Relaxed structures from a DFT study of gaseous CFClI2; name: chlorofluorodiiodomethane

They can include metastable forms and fragments. An ion may have rearranged or come apart. Learned potentials proposed many of the starting structures.

The neutral form of CFClI2 (1 C, 1 Cl, 1 F and 2 I atoms, singlet), relaxed in ωB97X-D3(BJ):
5
pbc="F F F"
C 0.122 0.001 -0.051
F 1.121 -0.708 -0.617
Cl 0.631 1.674 0.071
I -0.269 -0.801 1.882
I -1.605 -0.166 -1.285

The cation of CFClI2 (1 C, 1 Cl, 1 F and 2 I atoms, charge +1, doublet), relaxed in ωB97X-D3(BJ):
5
pbc="F F F"
C 0.25 0.072 -0.093
F 1.198 -0.649 -0.657
Cl 0.681 1.714 0.072
I -0.474 -0.859 1.703
I -1.655 -0.278 -1.025

The anion of CFClI2 (1 C, 1 Cl, 1 F and 2 I atoms, charge -1, doublet), relaxed in ωB97X-D3(BJ):
5
pbc="F F F"
C 0.175 0.015 0.017
F 1.19 -0.63 -0.589
Cl 0.649 1.726 0.168
I -0.067 -0.857 2.02
I -1.946 -0.255 -1.616
